Relaxed structures: P6/mmm ThIr5(10-10) on P-3m1 SrMg2As2(0001)

3 cells of ThIr5(10-10) on 4 of SrMg2As2(0001), with [0001] along [11-20]; the film is strained by +1.6% and −3.8% in the plane and +2.0% along its normal. The learned potential PET-MAD placed the film on the substrate, for up to three pairs of terminations. DFT then relaxed up to 6 Å on each side of the interface, with the rest of the substrate held and the rest of the film rigid, and the same atoms of each slab alone.

The interface (24 As, 45 Ir, 24 Mg, 12 Sr and 9 Th atoms), relaxed in r2SCAN+rVV10:
114
Lattice="4.402 0 0 0 15.2489 0 0 0 48" pbc="T T F"
Mg 2.197 1.274 7.186
Mg 4.398 5.087 7.186
Mg 2.197 8.899 7.186
Mg 4.398 12.711 7.186
As 4.399 2.544 7.772
As 2.198 6.356 7.772
As 4.399 10.168 7.772
As 2.198 13.98 7.772
Sr 0.001 0.004 9.783
Sr 2.202 3.816 9.783
Sr 0.001 7.629 9.783
Sr 2.202 11.441 9.783
As 2.201 1.271 11.702
As 0 5.083 11.702
As 2.201 8.895 11.702
As 0 12.707 11.702
Mg 0 2.542 12.508
Mg 2.201 6.354 12.508
Mg 0 10.166 12.508
Mg 2.201 13.978 12.508
Mg 2.201 1.271 14.407
Mg 0 5.083 14.407
Mg 2.201 8.895 14.407
Mg 0 12.707 14.407
As 0 2.542 15.213
As 2.201 6.354 15.213
As 0 10.166 15.213
As 2.201 13.978 15.213
Sr 0 0 17.152
Sr 2.201 3.812 17.152
Sr 0 7.625 17.152
Sr 2.201 11.437 17.152
As 2.201 1.271 19.09
As 0 5.083 19.09
As 2.201 8.895 19.09
As 0 12.707 19.09
Mg 0 2.542 19.897
Mg 2.201 6.354 19.897
Mg 0 10.166 19.897
Mg 2.201 13.978 19.897
Mg 2.201 1.271 21.795
Mg 0 5.083 21.795
Mg 2.201 8.895 21.795
Mg 0 12.707 21.795
As 2.2 13.988 22.548
As 2.201 6.332 22.645
As 0 10.153 22.573
As 0 2.568 22.664
Sr 2.202 11.475 24.358
Sr 0.001 7.589 24.527
Sr 4.399 15.231 24.501
Sr 2.203 3.789 24.801
As 2.204 8.987 26.235
As 0.004 12.753 26.251
As 2.195 1.037 26.439
As 0.01 5.043 26.947
Mg 0.003 10.168 27.05
Mg 4.392 2.185 27.413
Mg 2.206 12.34 27.604
Mg 2.187 6.922 27.726
Ir 2.217 4.274 28.359
Ir 2.208 15.096 28.55
Ir 2.205 9.899 28.681
Ir 0.006 13.54 28.672
Ir 4.389 6.042 29.296
Ir 0.009 0.659 29.644
Ir 0.013 3.524 29.631
Ir 0.005 8.689 29.63
Ir 0.003 11.164 29.613
Ir 2.212 2.126 29.915
Ir 2.203 7.336 30.246
Ir 2.206 12.695 30.196
Th 2.199 4.777 31.648
Ir 0.001 7.202 31.727
Ir 0.001 2.17 31.763
Th 2.204 9.848 31.803
Ir 0.004 12.381 31.778
Th 2.203 15.002 31.883
Ir 2.206 12.41 33.241
Ir 2.205 2.34 33.269
Ir 2.205 7.294 33.304
Ir 0.004 0.969 34.082
Ir 0.005 3.509 34.085
Ir 0.004 6.052 34.082
Ir 0.005 8.592 34.085
Ir 0.004 11.135 34.082
Ir 0.005 13.675 34.085
Ir 2.206 4.782 34.855
Ir 2.206 9.865 34.855
Ir 2.206 14.948 34.855
Th 2.19 2.298 36.338
Th 2.19 7.381 36.338
Th 2.19 12.464 36.338
Ir 0.001 4.731 36.417
Ir 0.001 9.814 36.417
Ir 0.001 14.897 36.417
Ir 2.203 4.886 37.939
Ir 2.203 9.969 37.939
Ir 2.203 15.052 37.939
Ir 4.401 1.312 38.414
Ir 4.401 6.395 38.414
Ir 4.401 11.478 38.414
Ir 4.4 3.839 38.991
Ir 4.4 8.922 38.991
Ir 4.4 14.005 38.991
Ir 2.205 2.385 39.514
Ir 2.205 7.468 39.514
Ir 2.205 12.551 39.514
Th 2.183 4.926 40.849
Th 2.183 10.009 40.849
Th 2.183 15.092 40.849
Ir 0.005 2.003 40.928
Ir 0.005 7.086 40.928
Ir 0.005 12.169 40.928

The strained slab of P6/mmm ThIr5(10-10) alone (45 Ir and 9 Th atoms), relaxed in r2SCAN+rVV10:
54
Lattice="4.402 0 0 0 15.2489 0 0 0 25.6" pbc="T T F"
Ir 1.481 4.834 6.835
Ir 1.481 9.917 6.835
Ir 1.481 15 6.836
Ir 1.513 2.293 7.302
Ir 1.513 7.376 7.302
Ir 1.513 12.459 7.302
Ir 3.707 1 7.476
Ir 3.707 3.577 7.467
Ir 3.707 6.083 7.476
Ir 3.707 8.66 7.468
Ir 3.706 11.166 7.476
Ir 3.707 13.743 7.468
Ir 0.082 2.266 9.599
Ir 0.082 7.348 9.598
Ir 0.082 12.431 9.599
Th 2.006 4.82 9.654
Th 2.006 9.903 9.654
Th 2.006 14.986 9.654
Ir 2.261 2.291 11.096
Ir 2.261 7.374 11.096
Ir 2.261 12.457 11.096
Ir 0.025 1.011 11.926
Ir 0.026 3.552 11.929
Ir 0.025 6.094 11.926
Ir 0.026 8.635 11.929
Ir 0.025 11.177 11.926
Ir 0.026 13.718 11.929
Ir 2.227 4.825 12.7
Ir 2.227 9.908 12.7
Ir 2.227 14.991 12.7
Th 2.211 2.341 14.182
Th 2.211 7.424 14.182
Th 2.211 12.507 14.182
Ir 0.022 4.774 14.261
Ir 0.022 9.857 14.261
Ir 0.022 14.94 14.261
Ir 2.224 4.929 15.783
Ir 2.224 10.012 15.783
Ir 2.224 15.095 15.783
Ir 0.02 1.355 16.258
Ir 0.02 6.437 16.258
Ir 0.02 11.52 16.258
Ir 0.019 3.882 16.835
Ir 0.019 8.965 16.835
Ir 0.019 14.048 16.835
Ir 2.226 2.428 17.358
Ir 2.226 7.511 17.358
Ir 2.226 12.594 17.358
Th 2.204 4.969 18.693
Th 2.204 10.052 18.693
Th 2.204 15.135 18.693
Ir 0.026 2.046 18.772
Ir 0.026 7.129 18.772
Ir 0.026 12.212 18.772

The interface (24 As, 45 Ir, 24 Mg, 12 Sr and 9 Th atoms), relaxed in r2SCAN+rVV10:
114
Lattice="4.402 0 0 0 15.2489 0 0 0 48" pbc="T T F"
Mg 2.197 1.274 7.084
Mg 4.398 5.087 7.084
Mg 2.197 8.899 7.084
Mg 4.398 12.711 7.084
As 4.399 2.544 7.67
As 2.198 6.356 7.67
As 4.399 10.168 7.67
As 2.198 13.98 7.67
Sr 0.001 0.004 9.681
Sr 2.202 3.816 9.681
Sr 0.001 7.629 9.681
Sr 2.202 11.441 9.681
As 2.201 1.271 11.6
As 0 5.083 11.6
As 2.201 8.895 11.6
As 0 12.707 11.6
Mg 0 2.542 12.406
Mg 2.201 6.354 12.406
Mg 0 10.166 12.406
Mg 2.201 13.978 12.406
Mg 2.201 1.271 14.305
Mg 0 5.083 14.305
Mg 2.201 8.895 14.305
Mg 0 12.707 14.305
As 0 2.542 15.111
As 2.201 6.354 15.111
As 0 10.166 15.111
As 2.201 13.978 15.111
Sr 0 0 17.05
Sr 2.201 3.812 17.05
Sr 0 7.625 17.05
Sr 2.201 11.437 17.05
As 2.201 1.271 18.989
As 0 5.083 18.989
As 2.201 8.895 18.989
As 0 12.707 18.989
Mg 0 2.542 19.795
Mg 2.201 6.354 19.795
Mg 0 10.166 19.795
Mg 2.201 13.978 19.795
Mg 2.201 1.271 21.694
Mg 0 5.083 21.694
Mg 2.201 8.895 21.694
Mg 0 12.707 21.694
As 2.232 6.339 22.494
As 0 10.159 22.457
As 2.171 13.997 22.506
As 4.398 2.549 22.566
Sr 2.188 11.423 24.283
Sr 0.143 7.578 24.446
Sr 2.204 3.892 24.548
Sr 4.253 15.236 24.495
As 2.435 9.002 26.115
As 4.069 12.638 26.411
As 1.993 1.115 26.686
As 0.203 5.148 26.702
Mg 0.269 10.199 26.888
Mg 4.25 2.49 27.001
Mg 1.78 13.692 26.962
Mg 2.613 6.792 27.395
Ir 0.526 6.43 28.935
Ir 0.633 12.002 28.899
Ir 0.916 1.485 29.082
Th 2.612 4.156 29.273
Th 2.611 9.542 29.345
Th 3.418 14.634 29.314
Ir 2.781 6.807 30.392
Ir 2.858 12.071 30.5
Ir 2.957 1.744 30.74
Ir 0.575 8.123 31.04
Ir 0.705 3.074 31.272
Ir 0.692 13.213 31.303
Ir 0.615 10.684 31.35
Ir 0.629 5.648 31.497
Ir 0.74 0.554 31.618
Ir 2.873 4.325 32.177
Ir 2.821 9.288 32.172
Ir 2.901 14.424 32.267
Ir 0.628 9.309 33.623
Ir 0.67 4.248 33.686
Th 2.804 6.796 33.747
Th 2.884 11.828 33.721
Ir 0.698 14.307 33.718
Th 2.899 1.73 33.796
Ir 2.868 4.214 35.274
Ir 2.868 9.297 35.274
Ir 2.868 14.38 35.274
Ir 0.667 0.4 36.047
Ir 0.666 2.942 36.044
Ir 0.667 5.483 36.047
Ir 0.666 8.025 36.044
Ir 0.667 10.566 36.047
Ir 0.666 13.108 36.044
Ir 2.871 1.669 36.813
Ir 2.871 6.752 36.813
Ir 2.871 11.835 36.813
Th 2.848 4.207 38.218
Th 2.848 9.29 38.218
Th 2.848 14.373 38.218
Ir 0.668 1.676 38.394
Ir 0.668 6.759 38.394
Ir 0.668 11.842 38.394
Ir 2.864 1.659 40.249
Ir 2.864 6.742 40.249
Ir 2.864 11.825 40.249
Ir 0.663 0.356 40.636
Ir 0.663 5.439 40.636
Ir 0.663 10.522 40.636
Ir 0.663 2.957 40.652
Ir 0.663 8.04 40.652
Ir 0.663 13.122 40.652
Ir 2.863 4.198 41.027
Ir 2.863 9.281 41.027
Ir 2.863 14.364 41.027

The strained slab of P6/mmm ThIr5(10-10) alone (45 Ir and 9 Th atoms), relaxed in r2SCAN+rVV10:
54
Lattice="4.402 0 0 0 15.2489 0 0 0 25.6" pbc="T T F"
Ir 0.676 1.75 6.744
Ir 0.676 6.833 6.744
Ir 0.676 11.916 6.744
Th 2.86 4.062 6.962
Th 2.86 9.145 6.962
Th 2.86 14.228 6.962
Ir 2.879 1.514 8.206
Ir 2.879 6.596 8.206
Ir 2.879 11.68 8.206
Ir 0.675 0.215 8.876
Ir 0.675 5.298 8.876
Ir 0.675 10.381 8.876
Ir 0.676 2.736 9.216
Ir 0.676 7.819 9.216
Ir 0.676 12.902 9.216
Ir 2.878 4.112 9.814
Ir 2.878 9.195 9.814
Ir 2.878 14.278 9.814
Ir 0.676 4.2 11.357
Ir 0.676 9.283 11.357
Ir 0.676 14.366 11.357
Th 2.869 1.613 11.469
Th 2.869 6.696 11.469
Th 2.869 11.779 11.469
Ir 2.878 4.195 12.956
Ir 2.878 9.278 12.956
Ir 2.878 14.361 12.956
Ir 0.677 0.381 13.729
Ir 0.677 2.924 13.726
Ir 0.677 5.464 13.729
Ir 0.677 8.007 13.726
Ir 0.677 10.547 13.729
Ir 0.677 13.089 13.726
Ir 2.881 1.651 14.495
Ir 2.881 6.734 14.495
Ir 2.881 11.816 14.495
Th 2.858 4.188 15.9
Th 2.858 9.271 15.9
Th 2.858 14.354 15.9
Ir 0.678 1.658 16.076
Ir 0.678 6.741 16.076
Ir 0.678 11.824 16.076
Ir 2.874 1.64 17.931
Ir 2.874 6.723 17.931
Ir 2.874 11.806 17.931
Ir 0.673 0.338 18.317
Ir 0.673 2.938 18.334
Ir 0.673 5.421 18.317
Ir 0.673 8.021 18.334
Ir 0.673 10.504 18.317
Ir 0.673 13.104 18.334
Ir 2.873 4.18 18.709
Ir 2.873 9.262 18.709
Ir 2.873 14.345 18.709
